Relaxed structures from a DFT study of CH3 adsorbed on Rh(111) precovered with 4.0 CHC per nm²

They can include metastable forms and reference structures, such as a clean host or a free molecule. Learned potentials proposed many of the starting structures, and made any amorphous part.

A slab (C9H7Rh64), relaxed in rev-vdW-DF2 with the first 32 atoms held:
80
Lattice="10.7803 0 0 -5.3901 9.336 0 0 0 22.5" pbc="T T F"
Rh 0 1.556 6
Rh 2.695 1.556 6
Rh 5.39 1.556 6
Rh 8.085 1.556 6
Rh -1.347 3.89 6
Rh 1.347 3.89 6
Rh 4.043 3.89 6
Rh 6.738 3.89 6
Rh -2.695 6.224 6
Rh 0 6.224 6
Rh 2.695 6.224 6
Rh 5.39 6.224 6
Rh -4.043 8.558 6
Rh -1.348 8.558 6
Rh 1.348 8.558 6
Rh 4.043 8.558 6
Rh 1.347 0.778 8.2
Rh 4.043 0.778 8.2
Rh 6.738 0.778 8.2
Rh 9.433 0.778 8.2
Rh 0 3.112 8.2
Rh 2.695 3.112 8.2
Rh 5.39 3.112 8.2
Rh 8.085 3.112 8.2
Rh -1.347 5.446 8.2
Rh 1.347 5.446 8.2
Rh 4.043 5.446 8.2
Rh 6.738 5.446 8.2
Rh -2.695 7.78 8.2
Rh 0 7.78 8.2
Rh 2.695 7.78 8.2
Rh 5.39 7.78 8.2
Rh -4.041 7.002 10.332
Rh 2.701 0.002 10.351
Rh 5.386 0.015 10.359
Rh 8.084 0.02 10.388
Rh 10.764 0.016 10.371
Rh 1.337 2.348 10.377
Rh 4.045 2.323 10.353
Rh 6.723 2.325 10.36
Rh -1.345 2.352 10.391
Rh -2.683 4.667 10.386
Rh 0.001 4.667 10.392
Rh 2.685 4.658 10.361
Rh 5.404 4.658 10.377
Rh -1.343 6.994 10.381
Rh 1.33 6.999 10.368
Rh 4.032 7.011 10.36
Rh 2.635 1.532 12.528
Rh 4.029 3.942 12.534
Rh 2.68 6.219 12.54
Rh -1.409 8.533 12.528
Rh 8.139 1.512 12.6
Rh -1.324 3.916 12.62
Rh 6.723 3.909 12.566
Rh 5.312 6.184 12.555
Rh 1.419 8.51 12.553
Rh 4.055 8.547 12.612
Rh -4.065 8.65 12.565
Rh -0.005 1.58 12.698
Rh 1.361 3.885 12.688
Rh -2.695 6.22 12.656
Rh -0.012 6.242 12.687
Rh 5.287 1.499 13.444
C 6.731 7.006 13.777
C 3.646 2.494 13.948
C -0.053 8.928 13.929
C 6.906 2.415 13.958
C 8.061 3.147 14.116
C 5.555 7.663 14.11
C 2.785 3.552 14.207
C 0.366 7.635 14.205
C 0.052 1.557 14.787
H 0.961 1.031 15.11
H 9.933 1.035 15.145
H 8.522 3.463 15.06
H 2.639 4.103 15.144
H 5.153 7.913 15.096
H 0.065 2.591 15.157
H 0.704 7.223 15.164

A slab (C9H7Rh64), relaxed in rev-vdW-DF2 with the first 32 atoms held:
80
Lattice="10.7803 0 0 -5.3901 9.336 0 0 0 22.5" pbc="T T F"
Rh 0 1.556 6
Rh 2.695 1.556 6
Rh 5.39 1.556 6
Rh 8.085 1.556 6
Rh -1.347 3.89 6
Rh 1.347 3.89 6
Rh 4.043 3.89 6
Rh 6.738 3.89 6
Rh -2.695 6.224 6
Rh 0 6.224 6
Rh 2.695 6.224 6
Rh 5.39 6.224 6
Rh -4.043 8.558 6
Rh -1.348 8.558 6
Rh 1.348 8.558 6
Rh 4.043 8.558 6
Rh 1.347 0.778 8.2
Rh 4.043 0.778 8.2
Rh 6.738 0.778 8.2
Rh 9.433 0.778 8.2
Rh 0 3.112 8.2
Rh 2.695 3.112 8.2
Rh 5.39 3.112 8.2
Rh 8.085 3.112 8.2
Rh -1.347 5.446 8.2
Rh 1.347 5.446 8.2
Rh 4.043 5.446 8.2
Rh 6.738 5.446 8.2
Rh -2.695 7.78 8.2
Rh 0 7.78 8.2
Rh 2.695 7.78 8.2
Rh 5.39 7.78 8.2
Rh 8.08 0.006 10.341
Rh -4.043 7.005 10.337
Rh 2.696 0.014 10.387
Rh 5.392 0.016 10.357
Rh 10.77 0.016 10.374
Rh 1.338 2.345 10.383
Rh 4.052 2.326 10.355
Rh 6.732 2.322 10.357
Rh -1.344 2.351 10.381
Rh -2.689 4.672 10.385
Rh -0.005 4.666 10.387
Rh 2.682 4.654 10.361
Rh 5.385 4.657 10.379
Rh -1.352 6.997 10.386
Rh 1.325 6.994 10.363
Rh 4.033 7.008 10.358
Rh 8.179 1.492 12.538
Rh 6.731 3.92 12.527
Rh 2.663 6.204 12.539
Rh -1.371 8.548 12.532
Rh 1.455 8.498 12.539
Rh 2.667 1.555 12.596
Rh 1.295 3.922 12.608
Rh 4.034 3.918 12.581
Rh 5.287 6.169 12.558
Rh 4.063 8.543 12.621
Rh -4.05 8.668 12.568
Rh -0.004 1.59 12.706
Rh -1.383 3.897 12.686
Rh -2.723 6.24 12.66
Rh -0.01 6.247 12.699
Rh 5.527 1.482 13.453
C 6.68 7.028 13.765
C 7.161 2.477 13.938
C 0.095 8.907 13.937
C 3.921 2.416 13.98
C 2.744 3.114 14.122
C 5.5 7.689 14.092
C 7.99 3.554 14.203
C -0.395 7.64 14.209
C -0.068 1.57 14.793
H 2.231 3.404 15.045
H 0.828 1.043 15.149
H 9.8 1.052 15.121
H 8.104 4.121 15.134
H -0.818 7.258 15.145
H 5.104 7.926 15.085
H -0.081 2.606 15.159

A slab (C9H7Rh64), relaxed in rev-vdW-DF2 with the first 32 atoms held:
80
Lattice="10.7803 0 0 -5.3901 9.336 0 0 0 22.5" pbc="T T F"
Rh 0 1.556 6
Rh 2.695 1.556 6
Rh 5.39 1.556 6
Rh 8.085 1.556 6
Rh -1.347 3.89 6
Rh 1.347 3.89 6
Rh 4.043 3.89 6
Rh 6.738 3.89 6
Rh -2.695 6.224 6
Rh 0 6.224 6
Rh 2.695 6.224 6
Rh 5.39 6.224 6
Rh -4.043 8.558 6
Rh -1.348 8.558 6
Rh 1.348 8.558 6
Rh 4.043 8.558 6
Rh 1.347 0.778 8.2
Rh 4.043 0.778 8.2
Rh 6.738 0.778 8.2
Rh 9.433 0.778 8.2
Rh 0 3.112 8.2
Rh 2.695 3.112 8.2
Rh 5.39 3.112 8.2
Rh 8.085 3.112 8.2
Rh -1.347 5.446 8.2
Rh 1.347 5.446 8.2
Rh 4.043 5.446 8.2
Rh 6.738 5.446 8.2
Rh -2.695 7.78 8.2
Rh 0 7.78 8.2
Rh 2.695 7.78 8.2
Rh 5.39 7.78 8.2
Rh 9.424 2.343 10.333
Rh -0.006 9.324 10.34
Rh 0.004 0.01 10.377
Rh 2.687 0.003 10.386
Rh 1.351 2.332 10.375
Rh 4.032 2.316 10.377
Rh 6.716 2.331 10.382
Rh -0.004 4.681 10.379
Rh 2.698 4.674 10.362
Rh 5.378 4.659 10.361
Rh 8.061 4.679 10.37
Rh -4.042 7.021 10.374
Rh -1.345 7 10.381
Rh 1.356 6.982 10.393
Rh 4.037 6.987 10.353
Rh 2.688 9.334 10.368
Rh 8.017 1.51 12.549
Rh 1.254 3.896 12.539
Rh 5.509 6.141 12.534
Rh 4.037 8.62 12.509
Rh 5.38 1.499 12.648
Rh 4.146 3.798 12.569
Rh 6.762 3.845 12.638
Rh -1.364 4.051 12.566
Rh -0.011 6.298 12.649
Rh -1.517 8.53 12.573
Rh 1.426 8.494 12.552
Rh -0.03 1.594 12.653
Rh 2.622 1.589 12.66
Rh -2.716 6.25 12.711
Rh -4.122 8.593 12.71
Rh 2.813 6.194 12.996
C -1.392 2.415 13.75
C 2.64 4.44 13.816
C 4.37 7.104 13.827
C -0.072 9.243 13.753
C 8.189 3.034 14.094
C 2.848 3.109 14.144
C 0.079 7.903 14.102
C 5.216 8.143 14.193
C -2.764 6.26 14.8
H 2.988 2.668 15.137
H 7.798 3.234 15.098
H 7.09 5.774 15.139
H 0.161 7.477 15.109
H -1.886 5.704 15.157
H -2.732 7.299 15.154
H 5.335 8.634 15.165

A slab (C9H7Rh64), relaxed in rev-vdW-DF2 with the first 32 atoms held:
80
Lattice="10.7803 0 0 -5.3901 9.336 0 0 0 22.5" pbc="T T F"
Rh 0 1.556 6
Rh 2.695 1.556 6
Rh 5.39 1.556 6
Rh 8.085 1.556 6
Rh -1.347 3.89 6
Rh 1.347 3.89 6
Rh 4.043 3.89 6
Rh 6.738 3.89 6
Rh -2.695 6.224 6
Rh 0 6.224 6
Rh 2.695 6.224 6
Rh 5.39 6.224 6
Rh -4.043 8.558 6
Rh -1.348 8.558 6
Rh 1.348 8.558 6
Rh 4.043 8.558 6
Rh 1.347 0.778 8.2
Rh 4.043 0.778 8.2
Rh 6.738 0.778 8.2
Rh 9.433 0.778 8.2
Rh 0 3.112 8.2
Rh 2.695 3.112 8.2
Rh 5.39 3.112 8.2
Rh 8.085 3.112 8.2
Rh -1.347 5.446 8.2
Rh 1.347 5.446 8.2
Rh 4.043 5.446 8.2
Rh 6.738 5.446 8.2
Rh -2.695 7.78 8.2
Rh 0 7.78 8.2
Rh 2.695 7.78 8.2
Rh 5.39 7.78 8.2
Rh 0.003 0.015 10.349
Rh 4.03 6.994 10.349
Rh 2.703 0.007 10.353
Rh 5.387 0.015 10.353
Rh 4.045 2.325 10.361
Rh 6.719 2.326 10.352
Rh -1.354 2.354 10.378
Rh 1.348 2.361 10.382
Rh 0 4.668 10.416
Rh 2.676 4.661 10.379
Rh 5.381 4.657 10.369
Rh 8.084 4.66 10.374
Rh -4.033 6.995 10.36
Rh -1.341 7.001 10.372
Rh 1.327 6.997 10.377
Rh 2.703 9.333 10.36
Rh 0.011 1.532 12.527
Rh 2.62 1.524 12.548
Rh 8.116 1.492 12.534
Rh 4.024 3.97 12.54
Rh 2.718 6.249 12.521
Rh 1.422 8.558 12.527
Rh 6.685 3.941 12.56
Rh -2.717 6.231 12.574
Rh 5.394 6.225 12.559
Rh -4.037 8.563 12.561
Rh -1.419 8.567 12.554
Rh 4.06 8.555 12.56
Rh -1.46 3.833 12.786
Rh -0.008 6.343 12.807
Rh 1.412 3.861 12.975
Rh 5.33 1.567 13.376
C 3.671 2.476 13.933
C 6.96 2.534 13.944
C -0.052 9.007 13.932
C -0.003 4.639 13.994
C 8.306 2.653 14.243
C 0.537 7.792 14.247
C 5.381 7.792 14.237
C 2.95 3.593 14.328
C -1.153 5.325 14.27
H 5.388 6.754 14.655
H -4.499 8.311 14.653
H 4.491 8.306 14.678
H 8.837 2.479 15.185
H -1.666 5.616 15.187
H 0.976 7.448 15.189
H 2.979 4.141 15.273

A slab (C9H7Rh64), relaxed in rev-vdW-DF2 with the first 32 atoms held:
80
Lattice="10.7803 0 0 -5.3901 9.336 0 0 0 22.5" pbc="T T F"
Rh 0 1.556 6
Rh 2.695 1.556 6
Rh 5.39 1.556 6
Rh 8.085 1.556 6
Rh -1.347 3.89 6
Rh 1.347 3.89 6
Rh 4.043 3.89 6
Rh 6.738 3.89 6
Rh -2.695 6.224 6
Rh 0 6.224 6
Rh 2.695 6.224 6
Rh 5.39 6.224 6
Rh -4.043 8.558 6
Rh -1.348 8.558 6
Rh 1.348 8.558 6
Rh 4.043 8.558 6
Rh 1.347 0.778 8.2
Rh 4.043 0.778 8.2
Rh 6.738 0.778 8.2
Rh 9.433 0.778 8.2
Rh 0 3.112 8.2
Rh 2.695 3.112 8.2
Rh 5.39 3.112 8.2
Rh 8.085 3.112 8.2
Rh -1.347 5.446 8.2
Rh 1.347 5.446 8.2
Rh 4.043 5.446 8.2
Rh 6.738 5.446 8.2
Rh -2.695 7.78 8.2
Rh 0 7.78 8.2
Rh 2.695 7.78 8.2
Rh 5.39 7.78 8.2
Rh 2.703 0.006 10.343
Rh 8.09 0.004 10.35
Rh 4.03 6.995 10.342
Rh 0.013 0.012 10.36
Rh 5.38 0.016 10.358
Rh -1.353 2.349 10.383
Rh 4.043 2.32 10.363
Rh 6.717 2.327 10.355
Rh 1.348 2.358 10.382
Rh -0.002 4.666 10.417
Rh 2.675 4.658 10.379
Rh 5.381 4.656 10.353
Rh 8.082 4.664 10.381
Rh -4.031 7.007 10.371
Rh -1.342 7.002 10.374
Rh 1.325 6.998 10.377
Rh 0.005 1.509 12.533
Rh 2.614 1.513 12.543
Rh 8.115 1.487 12.538
Rh 4.028 3.973 12.54
Rh 5.386 6.24 12.515
Rh 2.748 6.264 12.525
Rh 4.066 8.547 12.513
Rh 1.429 8.553 12.527
Rh 6.673 3.949 12.563
Rh -2.751 6.246 12.573
Rh -1.433 8.562 12.556
Rh -4.056 8.559 12.671
Rh -1.466 3.837 12.794
Rh -0.013 6.337 12.804
Rh 1.413 3.86 12.95
Rh 5.332 1.567 13.363
C 3.669 2.469 13.92
C 6.961 2.537 13.936
C -0.05 9.005 13.914
C 0.012 4.629 13.988
C 8.306 2.654 14.245
C 0.531 7.789 14.241
C 2.941 3.581 14.316
C -1.129 5.315 14.284
C -4.084 8.595 14.759
H 0.858 0.207 15.096
H 6.095 7.745 15.112
H -3.051 8.519 15.129
H 8.83 2.473 15.189
H -1.645 5.611 15.197
H 0.963 7.449 15.187
H 2.961 4.124 15.265
